Relaxed structures from a DFT study of interstitial H near the interface of amorphous HfO2 on monolayer MoS2

They can include metastable forms and reference structures, such as a clean host or a free molecule. Learned potentials proposed many of the starting structures, and made any amorphous part.

A periodic cell (H9Hf46Mo16O96S32, charge +1), relaxed in r2SCAN+rVV10:
199
Lattice="12.6898 0 0 0 10.9897 0 0 0 19.6023" pbc="T T T"
S 1.331 1.431 1.521
S 4.482 1.44 1.524
S 7.655 1.435 1.493
S 10.854 1.444 1.524
S 2.906 4.174 1.545
S 6.068 4.173 1.511
S 9.266 4.161 1.508
S 12.442 4.165 1.509
S 1.338 6.922 1.497
S 4.474 6.942 1.537
S 7.655 6.925 1.484
S 10.849 6.91 1.466
S 2.926 9.69 1.508
S 6.071 9.69 1.529
S 9.259 9.705 1.493
S 12.453 9.686 1.47
Mo 9.25 6.012 3.033
Mo 12.435 6.011 3.046
Mo 1.334 8.756 3.045
Mo 7.664 8.757 3.042
Mo 10.861 8.752 3.01
Mo 2.907 0.518 3.086
Mo 6.078 0.524 3.075
Mo 9.246 0.529 3.054
Mo 12.431 0.503 3.065
Mo 1.323 3.257 3.093
Mo 4.497 3.263 3.09
Mo 7.666 3.266 3.054
Mo 10.85 3.273 3.081
Mo 2.909 6.012 3.084
Mo 6.081 6.014 3.06
Mo 4.497 8.768 3.083
S 1.299 1.41 4.627
S 4.498 1.43 4.645
S 7.663 1.443 4.623
S 10.821 1.423 4.627
S 6.095 4.19 4.623
S 9.248 4.197 4.616
S 12.428 4.205 4.63
S 1.321 6.933 4.62
S 4.507 6.929 4.633
S 7.675 6.933 4.599
S 10.828 6.93 4.569
S 9.27 9.648 4.555
S 12.435 9.642 4.581
S 2.902 9.667 4.633
S 6.098 9.675 4.635
S 2.918 4.184 4.654
H 9.013 10.142 6.666
H 11.257 7.424 6.897
O 2.564 1.992 7.132
H 8.988 3.429 7.17
O 11.886 10.699 7.249
O 12.063 2.599 7.311
O 12.111 7.5 7.345
H 6.297 5.425 7.407
O 9.143 10.807 7.354
Hf 10.705 1.225 7.535
O 6.689 6.303 7.553
O 3.636 6.634 7.643
O 1.587 4.806 7.682
O 5.321 3.872 7.808
O 4.309 9.794 7.81
O 8.926 2.832 7.936
O 1.895 9.792 7.939
Hf 1.124 2.825 8.167
Hf 3.122 0.497 8.304
O 5.174 1.084 8.265
Hf 3.621 4.761 8.313
O 10.991 4.98 8.378
Hf 12.64 9.305 8.359
Hf 0.048 5.857 8.549
O 7.569 8.97 8.484
Hf 3.233 8.24 8.621
Hf 6.588 2.586 8.664
Hf 5.981 10.198 8.851
O 1.264 7.537 9.037
O 7.495 0.665 9.259
O 1.059 1.163 9.257
Hf 7.187 7.033 9.263
O 10.464 0.743 9.437
O 9.104 6.442 9.424
O 10.705 8.849 9.391
Hf 9.098 10.069 9.396
O 2.915 3.225 9.567
O 7.449 4.425 9.573
Hf 9.556 4.423 9.643
O 5.294 8.095 9.569
H 12.237 3.538 9.911
O 0.41 4.088 9.859
O 3.74 5.517 10.202
O 3.155 0.178 10.312
O 0.405 9.752 10.302
O 5.937 2.536 10.527
O 12.231 6.53 10.459
O 11.079 3.217 10.636
O 3.039 8.291 10.736
O 5.767 10.572 10.782
Hf 10.209 7.377 10.934
O 8.447 8.547 10.855
O 8.547 2.659 11.01
O 6.489 6.229 11.116
Hf 1.155 0.54 11.152
Hf 0.864 8.009 11.151
Hf 10.284 1.543 11.342
Hf 4.616 6.998 11.292
O 8.873 10.933 11.318
Hf 7.087 1.055 11.431
O 10.237 5.378 11.401
Hf 3.003 3.926 11.484
Hf 6.843 4.156 11.581
Hf 12.165 4.756 11.82
Hf 4.018 10.198 11.868
O 1.513 5.298 11.95
O 1.822 2.263 12.109
O 11.639 8.274 12.122
O 12.042 0.764 12.185
O 4.909 4.191 12.328
O 2.018 10.194 12.441
O 5.21 8.611 12.496
Hf 8.26 9.287 12.775
O 8.21 4.659 13.043
O 9.282 7.391 12.995
O 1.497 7.825 13.005
O 4.519 0.628 13.062
O 6.869 2.413 13.052
O 3.758 6.528 13.114
O 7.12 10.86 13.177
O 9.805 1.675 13.315
O 12.287 3.521 13.403
O 9.961 9.821 13.527
O 12.158 6.084 13.577
O 2.814 3.987 13.71
Hf 1.837 6.041 13.982
Hf 11.198 0.348 14.146
Hf 11.047 7.938 14.067
Hf 1.346 2.556 14.158
O 6.03 5.936 14.19
Hf 8.535 2.998 14.308
Hf 5.031 7.726 14.337
Hf 8.061 6.273 14.397
O 7.186 8.301 14.392
Hf 1.603 9.417 14.362
Hf 5.903 0.865 14.463
Hf 4.673 4.432 14.479
O 12.26 9.569 14.547
O 1.717 0.506 14.655
O 3.555 9.077 14.821
O 10.003 6.14 15.126
O 4.802 2.47 15.165
Hf 11.568 4.749 15.199
O 0.947 4.547 15.313
O 12.46 1.729 15.362
O 1.371 7.497 15.351
O 10.192 3.245 15.488
O 7.806 4.512 15.515
O 3.464 5.827 15.463
O 7.527 1.764 15.554
O 5.706 10.277 15.666
O 10.201 0.512 15.816
O 9.939 8.687 15.865
O 2.271 2.562 16.109
O 11.995 6.547 16.362
O 5.246 7.779 16.36
O 7.862 6.914 16.472
O 5.296 4.489 16.608
Hf 7.085 8.874 16.596
O 1.641 9.642 16.622
Hf 1.28 0.685 16.716
Hf 3.898 9.49 16.84
Hf 11.234 2.064 17.056
Hf 4.237 2.421 17.121
Hf 10.179 7.09 17.102
O 11.846 4.076 17.169
Hf 0.833 7.709 17.23
O 8.087 10.507 17.15
O 3.34 0.499 17.303
Hf 1.239 3.96 17.29
Hf 7.211 5.055 17.34
O 12.081 0.094 17.42
Hf 3.814 5.975 17.447
Hf 10.265 10.162 17.359
Hf 7.75 1.528 17.528
O 1.631 5.905 17.828
O 3.065 7.895 17.791
O 5.804 1.536 17.94
O 11.617 8.43 17.924
O 0.55 2.19 18.009
O 3.255 3.979 18.046
O 7.835 3.416 18.144
O 5.652 9.414 18.137
O 9.754 1.241 18.2
O 9.183 5.637 18.217
O 8.961 8.488 18.242
O 5.679 6.085 18.509
H 5.838 10.278 18.536
H 9.558 4.86 18.649
H 5.839 6.877 19.038
H 8.838 8.312 19.181

A periodic cell (H9Hf46Mo16O96S32, net moment 1 μB), relaxed in r2SCAN+rVV10:
199
Lattice="12.6898 0 0 0 10.9897 0 0 0 19.6023" pbc="T T T"
S 1.332 1.447 1.527
S 4.484 1.458 1.525
S 7.656 1.451 1.495
S 10.858 1.459 1.537
S 2.908 4.189 1.547
S 6.072 4.187 1.515
S 9.272 4.173 1.516
S 12.445 4.177 1.515
S 1.34 6.938 1.496
S 7.66 6.939 1.485
S 10.853 6.92 1.47
S 4.477 6.962 1.536
S 2.929 9.709 1.507
S 6.074 9.712 1.529
S 9.265 9.718 1.496
S 12.458 9.702 1.47
Mo 9.251 6.021 3.034
Mo 12.441 6.024 3.045
Mo 1.338 8.771 3.041
Mo 7.66 8.771 3.038
Mo 10.872 8.764 3.007
Mo 2.909 0.537 3.084
Mo 6.078 0.541 3.074
Mo 9.242 0.544 3.056
Mo 12.436 0.511 3.067
Mo 1.328 3.273 3.095
Mo 4.497 3.281 3.088
Mo 7.668 3.282 3.056
Mo 10.85 3.289 3.088
Mo 2.912 6.027 3.079
Mo 6.081 6.03 3.056
Mo 4.501 8.788 3.078
S 9.273 9.657 4.545
S 1.303 1.425 4.622
S 4.501 1.447 4.639
S 10.82 1.434 4.631
S 7.663 1.459 4.621
S 6.097 4.208 4.618
S 9.248 4.211 4.618
S 12.434 4.221 4.629
S 1.328 6.948 4.612
S 4.51 6.948 4.622
S 7.676 6.949 4.591
S 10.833 6.944 4.564
S 2.907 9.684 4.625
S 6.101 9.692 4.628
S 12.442 9.652 4.576
S 2.924 4.203 4.651
H 9.004 10.143 6.643
H 11.352 7.42 6.776
O 2.574 1.998 7.151
H 8.966 3.422 7.156
O 12.054 2.603 7.345
O 12.138 7.499 7.337
O 11.896 10.707 7.265
H 6.296 5.424 7.382
O 9.146 10.784 7.353
Hf 10.697 1.224 7.503
O 6.68 6.297 7.565
O 1.585 4.801 7.694
O 3.639 6.625 7.657
O 5.32 3.862 7.817
O 4.31 9.785 7.819
O 8.912 2.837 7.934
O 1.897 9.784 7.949
Hf 1.124 2.821 8.173
Hf 3.124 0.491 8.304
O 5.174 1.076 8.273
Hf 3.62 4.751 8.311
O 10.99 4.977 8.386
Hf 12.641 9.301 8.354
Hf 0.046 5.856 8.544
O 7.567 8.96 8.491
Hf 3.233 8.233 8.625
Hf 6.589 2.579 8.66
Hf 5.982 10.191 8.85
O 1.267 7.527 9.051
O 7.494 0.656 9.258
O 1.068 1.157 9.263
Hf 7.186 7.024 9.267
O 10.446 0.749 9.421
O 9.102 6.435 9.427
O 10.709 8.843 9.395
Hf 9.101 10.063 9.386
O 2.914 3.223 9.578
O 7.447 4.421 9.58
Hf 9.555 4.415 9.641
O 5.294 8.087 9.576
H 12.236 3.535 9.909
O 0.409 4.083 9.867
O 3.742 5.511 10.205
O 3.159 0.172 10.315
O 0.407 9.746 10.303
O 5.94 2.527 10.528
O 12.228 6.525 10.459
O 11.075 3.214 10.641
O 3.041 8.287 10.743
O 5.77 10.562 10.784
Hf 10.208 7.372 10.932
O 8.448 8.539 10.858
O 8.546 2.65 11.007
O 6.49 6.222 11.124
Hf 1.159 0.532 11.153
Hf 0.862 8.003 11.152
Hf 10.284 1.532 11.33
Hf 4.617 6.989 11.295
O 8.873 10.923 11.315
Hf 7.09 1.046 11.43
O 10.236 5.373 11.403
Hf 3.002 3.925 11.488
Hf 6.843 4.147 11.583
Hf 12.162 4.752 11.819
Hf 4.02 10.189 11.869
O 1.511 5.295 11.954
O 1.824 2.256 12.113
O 11.639 8.267 12.123
O 12.041 0.757 12.177
O 4.909 4.18 12.33
O 2.02 10.187 12.444
O 5.212 8.604 12.499
Hf 8.258 9.277 12.775
O 8.211 4.649 13.043
O 9.282 7.383 12.998
O 1.497 7.819 13.007
O 4.521 0.615 13.068
O 6.871 2.402 13.052
O 3.757 6.52 13.115
O 7.122 10.853 13.178
O 9.804 1.669 13.307
O 12.289 3.517 13.403
O 9.959 9.814 13.524
O 12.158 6.08 13.583
O 2.812 3.983 13.714
Hf 1.834 6.036 13.987
Hf 11.195 0.344 14.142
Hf 11.044 7.932 14.07
Hf 1.345 2.551 14.16
O 6.03 5.928 14.186
Hf 8.534 2.987 14.311
Hf 5.032 7.718 14.341
Hf 8.062 6.264 14.399
O 7.186 8.29 14.393
Hf 1.602 9.409 14.365
Hf 5.906 0.854 14.469
Hf 4.672 4.428 14.484
O 12.259 9.566 14.54
O 1.717 0.499 14.654
O 3.552 9.065 14.825
O 10.005 6.133 15.128
O 4.799 2.46 15.161
Hf 11.567 4.742 15.205
O 0.947 4.541 15.316
O 12.458 1.722 15.357
O 1.357 7.491 15.354
O 10.193 3.236 15.484
O 7.804 4.503 15.513
O 3.464 5.826 15.464
O 7.527 1.754 15.559
O 5.702 10.263 15.666
O 10.2 0.502 15.809
O 9.945 8.675 15.861
O 2.267 2.555 16.107
O 11.994 6.529 16.381
O 5.245 7.767 16.36
O 7.865 6.902 16.471
O 5.297 4.484 16.596
Hf 7.083 8.857 16.611
O 1.639 9.635 16.621
Hf 1.278 0.678 16.715
Hf 3.899 9.483 16.844
Hf 11.233 2.053 17.057
Hf 4.235 2.415 17.119
Hf 10.179 7.084 17.111
O 8.086 10.496 17.133
O 11.845 4.062 17.167
Hf 0.832 7.701 17.239
O 3.339 0.492 17.295
Hf 1.238 3.952 17.296
Hf 7.216 5.043 17.345
O 12.081 0.085 17.409
Hf 10.263 10.155 17.36
Hf 7.745 1.512 17.539
Hf 3.815 5.969 17.454
O 1.633 5.896 17.825
O 3.06 7.887 17.783
O 5.799 1.532 17.93
O 11.614 8.429 17.918
O 0.547 2.178 18.003
O 3.254 3.973 18.036
O 7.845 3.401 18.13
O 5.649 9.391 18.137
O 9.755 1.221 18.19
O 9.179 5.627 18.212
O 8.955 8.485 18.237
O 5.68 6.053 18.502
H 5.835 10.22 18.6
H 9.544 4.886 18.712
H 5.831 6.742 19.161
H 8.835 8.344 19.183

A periodic cell (H9Hf46Mo16O96S32, charge -1), relaxed in r2SCAN+rVV10:
199
Lattice="12.6898 0 0 0 10.9897 0 0 0 19.6023" pbc="T T T"
S 7.573 1.41 1.377
S 1.297 1.385 1.544
S 4.453 1.401 1.548
S 6.047 4.128 1.529
S 9.241 4.099 1.537
S 12.392 4.1 1.544
S 10.824 6.846 1.484
S 1.302 6.874 1.529
S 4.447 6.913 1.544
S 7.643 6.898 1.492
S 2.898 9.647 1.534
S 12.448 9.628 1.516
S 6.058 9.67 1.547
S 9.276 9.701 1.549
S 10.797 1.347 1.61
S 2.864 4.13 1.562
Mo 10.895 8.661 3.05
Mo 12.454 0.422 3.108
Mo 2.87 0.479 3.109
Mo 6.101 0.535 3.093
Mo 9.015 0.601 3.09
Mo 7.624 3.147 3.073
Mo 1.288 3.209 3.122
Mo 4.461 3.231 3.099
Mo 10.814 3.209 3.125
Mo 2.885 5.968 3.098
Mo 6.062 5.99 3.062
Mo 9.215 5.971 3.055
Mo 12.395 5.95 3.079
Mo 1.32 8.703 3.087
Mo 4.473 8.741 3.096
Mo 7.65 8.724 3.052
S 9.257 9.648 4.538
S 9.199 4.142 4.644
S 6.07 4.155 4.62
S 1.303 6.869 4.645
S 4.492 6.895 4.633
S 7.649 6.908 4.607
S 10.793 6.859 4.616
S 6.088 9.648 4.645
S 12.43 9.587 4.639
S 10.762 1.332 4.671
S 1.284 1.374 4.667
S 4.472 1.399 4.653
S 2.897 4.145 4.67
S 12.391 4.145 4.662
S 2.895 9.626 4.658
S 7.562 1.446 4.79
H 9.089 10.079 6.597
H 11.383 7.374 6.779
H 9.001 3.421 7.114
O 2.454 1.956 7.256
O 12.17 7.481 7.337
O 9.345 10.654 7.338
O 12.071 2.626 7.405
H 6.331 5.431 7.355
Hf 10.684 1.28 7.467
O 1.624 4.788 7.607
O 6.703 6.301 7.566
O 3.675 6.629 7.628
O 12.109 10.872 7.584
O 5.345 3.858 7.804
O 4.367 9.763 7.79
O 8.969 2.838 7.897
O 1.95 9.785 8.017
O 5.222 1.068 8.222
Hf 3.224 0.488 8.273
Hf 1.09 2.937 8.308
Hf 3.645 4.759 8.267
O 11.029 4.991 8.363
Hf 0.001 9.206 8.404
O 7.624 8.948 8.471
Hf 6.643 2.588 8.621
Hf 0.104 5.825 8.566
Hf 3.288 8.222 8.637
H 0.23 0.649 8.694
Hf 6.048 10.177 8.802
O 1.327 7.493 9.064
O 7.54 0.648 9.195
Hf 7.232 7.019 9.261
O 10.393 0.803 9.396
O 0.8 1.165 9.354
O 9.145 6.434 9.436
O 10.771 8.853 9.419
Hf 9.157 10.059 9.377
O 2.965 3.197 9.56
O 7.496 4.416 9.55
Hf 9.627 4.405 9.624
O 5.333 8.088 9.575
O 0.611 4.272 9.911
O 3.731 5.554 10.155
O 3.115 0.228 10.282
O 0.487 9.697 10.345
O 12.206 6.556 10.437
O 5.982 2.524 10.484
O 11.14 3.21 10.605
O 5.792 10.591 10.723
O 3.086 8.302 10.76
O 8.48 8.544 10.849
O 8.572 2.651 10.985
Hf 10.24 7.36 10.956
O 6.521 6.223 11.103
Hf 0.902 7.924 11.191
Hf 1.171 0.496 11.267
Hf 10.325 1.572 11.303
Hf 4.647 6.974 11.311
O 8.899 10.931 11.303
Hf 7.131 1.057 11.405
Hf 2.942 4.009 11.434
O 10.277 5.351 11.398
Hf 6.857 4.15 11.549
Hf 12.216 4.687 11.648
Hf 4.066 10.203 11.808
O 1.533 5.469 11.954
O 1.801 2.299 12.078
O 11.678 8.269 12.136
O 12.055 0.742 12.197
O 4.891 4.247 12.258
O 5.249 8.627 12.472
O 2.107 10.238 12.493
Hf 8.289 9.301 12.76
O 4.561 0.612 13.028
O 6.882 2.422 13.018
O 8.208 4.671 13.022
O 9.314 7.397 12.99
O 1.542 7.898 13.044
O 3.787 6.564 13.142
O 7.144 10.875 13.158
O 9.824 1.7 13.288
O 12.339 3.584 13.363
O 9.98 9.835 13.52
O 12.221 6.157 13.647
O 2.795 4.04 13.662
Hf 1.812 6.085 14.001
Hf 11.083 7.948 14.083
Hf 11.193 0.369 14.15
Hf 1.344 2.61 14.15
O 6.045 5.973 14.175
Hf 8.55 3.012 14.299
Hf 5.069 7.782 14.338
Hf 5.924 0.888 14.449
Hf 4.66 4.492 14.443
Hf 8.084 6.288 14.386
O 7.219 8.32 14.382
Hf 1.629 9.456 14.406
O 12.279 9.602 14.547
O 1.724 0.549 14.652
O 3.579 9.101 14.85
O 4.801 2.509 15.098
O 10.023 6.175 15.133
Hf 11.587 4.791 15.181
O 12.463 1.773 15.341
O 0.96 4.575 15.323
O 1.374 7.543 15.386
O 7.538 1.786 15.549
O 10.21 3.279 15.451
O 7.827 4.537 15.495
O 3.447 5.834 15.472
O 5.734 10.288 15.646
O 10.199 0.544 15.807
O 9.962 8.713 15.871
O 2.276 2.607 16.096
O 12.007 6.567 16.409
O 5.273 7.796 16.357
O 7.888 6.935 16.463
O 5.309 4.517 16.56
Hf 7.114 8.889 16.615
O 1.657 9.687 16.64
Hf 1.296 0.732 16.713
Hf 3.928 9.528 16.856
Hf 11.241 2.099 17.045
Hf 4.249 2.482 17.074
Hf 10.192 7.124 17.128
O 8.104 10.536 17.125
O 11.854 4.101 17.153
O 3.36 0.54 17.266
Hf 1.246 3.999 17.299
Hf 7.232 5.076 17.328
Hf 0.842 7.745 17.264
O 12.095 0.131 17.387
Hf 10.276 10.199 17.366
Hf 3.829 6.007 17.451
Hf 7.747 1.544 17.554
O 1.645 5.94 17.84
O 3.082 7.928 17.783
O 5.795 1.591 17.882
O 11.623 8.479 17.931
O 0.562 2.222 17.996
O 3.27 4.019 18.026
O 7.867 3.436 18.1
O 5.681 9.412 18.133
O 9.772 1.264 18.179
O 9.183 5.66 18.211
O 8.962 8.528 18.241
O 5.696 6.059 18.492
H 5.875 10.182 18.685
H 9.538 4.943 18.753
H 5.849 6.687 19.21
H 8.867 8.489 19.203

A periodic cell (H9Hf46Mo16O96S32, charge -1), relaxed in r2SCAN+rVV10:
199
Lattice="12.6898 0 0 0 10.9897 0 0 0 19.6023" pbc="T T T"
S 7.612 1.419 1.369
S 1.356 1.388 1.522
S 4.503 1.406 1.543
S 6.089 4.136 1.524
S 9.287 4.103 1.518
S 12.447 4.101 1.521
S 10.874 6.842 1.463
S 1.359 6.869 1.514
S 4.5 6.918 1.549
S 7.688 6.9 1.487
S 2.961 9.65 1.522
S 12.506 9.623 1.487
S 6.112 9.671 1.543
S 9.327 9.7 1.532
S 10.844 1.343 1.586
S 2.92 4.135 1.557
Mo 9.267 5.971 3.04
Mo 7.707 8.727 3.047
Mo 10.952 8.659 3.024
Mo 12.511 0.421 3.079
Mo 2.919 0.482 3.096
Mo 6.149 0.539 3.087
Mo 9.059 0.597 3.069
Mo 1.337 3.209 3.104
Mo 4.51 3.234 3.098
Mo 7.671 3.161 3.06
Mo 10.864 3.211 3.097
Mo 12.447 5.949 3.059
Mo 2.935 5.97 3.095
Mo 6.113 5.991 3.063
Mo 1.376 8.703 3.063
Mo 4.528 8.744 3.094
S 9.325 9.651 4.528
S 10.809 1.331 4.628
S 1.328 1.375 4.649
S 4.517 1.4 4.649
S 9.258 4.141 4.626
S 12.437 4.142 4.641
S 6.121 4.156 4.619
S 1.347 6.873 4.631
S 4.542 6.899 4.635
S 7.708 6.91 4.602
S 10.849 6.862 4.596
S 2.941 9.628 4.646
S 12.488 9.585 4.603
S 6.145 9.652 4.642
S 2.938 4.144 4.666
S 7.617 1.456 4.77
H 9.043 10.072 6.629
H 11.42 7.45 6.77
H 8.954 3.419 7.117
O 2.341 1.874 7.336
H 6.282 5.437 7.321
O 12.195 7.532 7.348
O 11.968 10.749 7.344
Hf 10.679 1.22 7.376
O 12.012 2.619 7.404
O 9.193 10.706 7.35
O 6.689 6.289 7.54
O 1.58 4.745 7.626
O 3.635 6.597 7.635
O 5.302 3.841 7.821
O 4.389 9.722 7.77
O 8.91 2.847 7.907
O 1.959 9.804 8.008
Hf 3.273 0.458 8.25
O 5.254 1.05 8.172
Hf 3.595 4.731 8.293
Hf 1.004 2.904 8.364
O 11.02 5.013 8.356
Hf 0.004 9.29 8.385
O 7.638 8.912 8.492
Hf 6.643 2.598 8.613
Hf 0.094 5.85 8.569
Hf 3.279 8.206 8.627
Hf 6.072 10.15 8.772
O 1.318 7.517 9.075
O 7.534 0.649 9.223
Hf 7.212 6.968 9.255
O 10.482 0.792 9.379
H 12.199 1.05 9.447
O 9.14 6.452 9.429
O 10.768 8.871 9.42
Hf 9.158 10.063 9.386
O 0.453 1.304 9.575
O 2.909 3.193 9.593
Hf 9.618 4.419 9.611
O 7.474 4.455 9.555
O 5.328 8.06 9.563
O 0.564 4.3 9.921
O 3.027 0.27 10.246
O 3.719 5.546 10.174
O 0.479 9.741 10.349
O 12.198 6.579 10.45
O 5.964 2.532 10.47
O 11.1 3.227 10.619
O 3.084 8.324 10.746
O 5.746 10.593 10.676
O 8.481 8.565 10.864
O 8.541 2.653 10.975
Hf 10.231 7.376 10.955
O 6.505 6.226 11.127
Hf 0.879 7.966 11.183
Hf 1.153 0.516 11.334
Hf 10.289 1.588 11.323
Hf 4.633 6.985 11.312
O 8.897 10.952 11.298
Hf 7.098 1.051 11.387
O 10.255 5.371 11.393
Hf 2.937 4.008 11.468
Hf 6.843 4.15 11.556
Hf 12.193 4.706 11.659
Hf 4.044 10.212 11.774
O 1.519 5.446 11.975
O 1.808 2.302 12.129
O 11.66 8.292 12.144
O 12.024 0.749 12.229
O 4.884 4.234 12.281
O 5.212 8.649 12.473
O 2.114 10.22 12.507
Hf 8.281 9.304 12.77
O 4.555 0.623 12.988
O 6.872 2.417 13.012
O 8.192 4.672 13.027
O 9.303 7.402 12.999
O 1.518 7.896 13.041
O 3.771 6.57 13.139
O 7.115 10.869 13.135
O 9.805 1.714 13.298
O 12.317 3.59 13.374
O 9.963 9.848 13.534
O 12.196 6.16 13.648
O 2.785 4.051 13.691
Hf 1.797 6.09 14.005
Hf 11.069 7.952 14.089
Hf 11.176 0.374 14.17
Hf 1.323 2.624 14.175
O 6.025 5.985 14.183
Hf 8.526 3.016 14.309
Hf 5.048 7.793 14.339
Hf 5.902 0.892 14.433
Hf 8.064 6.294 14.387
O 7.2 8.325 14.378
Hf 1.612 9.452 14.414
Hf 4.65 4.497 14.459
O 12.261 9.607 14.56
O 1.694 0.551 14.658
O 3.557 9.103 14.867
O 4.777 2.503 15.102
O 10 6.175 15.139
Hf 11.565 4.794 15.186
O 0.94 4.582 15.336
O 12.439 1.781 15.358
O 1.353 7.547 15.389
O 7.509 1.783 15.547
O 10.185 3.285 15.464
O 7.795 4.541 15.496
O 3.436 5.853 15.477
O 5.718 10.296 15.638
O 10.17 0.555 15.821
O 9.937 8.719 15.877
O 2.251 2.608 16.112
O 11.985 6.577 16.405
O 5.259 7.808 16.358
O 7.867 6.938 16.462
O 5.286 4.514 16.566
Hf 7.095 8.895 16.613
Hf 1.27 0.732 16.723
O 1.635 9.688 16.651
Hf 3.909 9.53 16.867
Hf 11.215 2.106 17.06
Hf 4.228 2.481 17.08
Hf 10.169 7.129 17.13
O 8.081 10.542 17.133
O 11.83 4.109 17.162
O 3.338 0.543 17.274
Hf 1.22 4.002 17.314
Hf 7.213 5.082 17.331
Hf 0.818 7.749 17.268
O 12.07 0.133 17.396
Hf 10.25 10.204 17.377
Hf 3.805 6.008 17.456
Hf 7.725 1.547 17.555
O 1.621 5.944 17.844
O 3.064 7.929 17.79
O 5.775 1.599 17.895
O 11.599 8.482 17.937
O 0.534 2.224 18.008
O 3.248 4.023 18.03
O 7.853 3.44 18.096
O 5.664 9.42 18.134
O 9.747 1.267 18.192
O 9.159 5.666 18.214
O 8.934 8.529 18.241
O 5.677 6.065 18.49
H 5.861 10.188 18.688
H 9.515 4.948 18.754
H 5.826 6.697 19.205
H 8.837 8.48 19.203
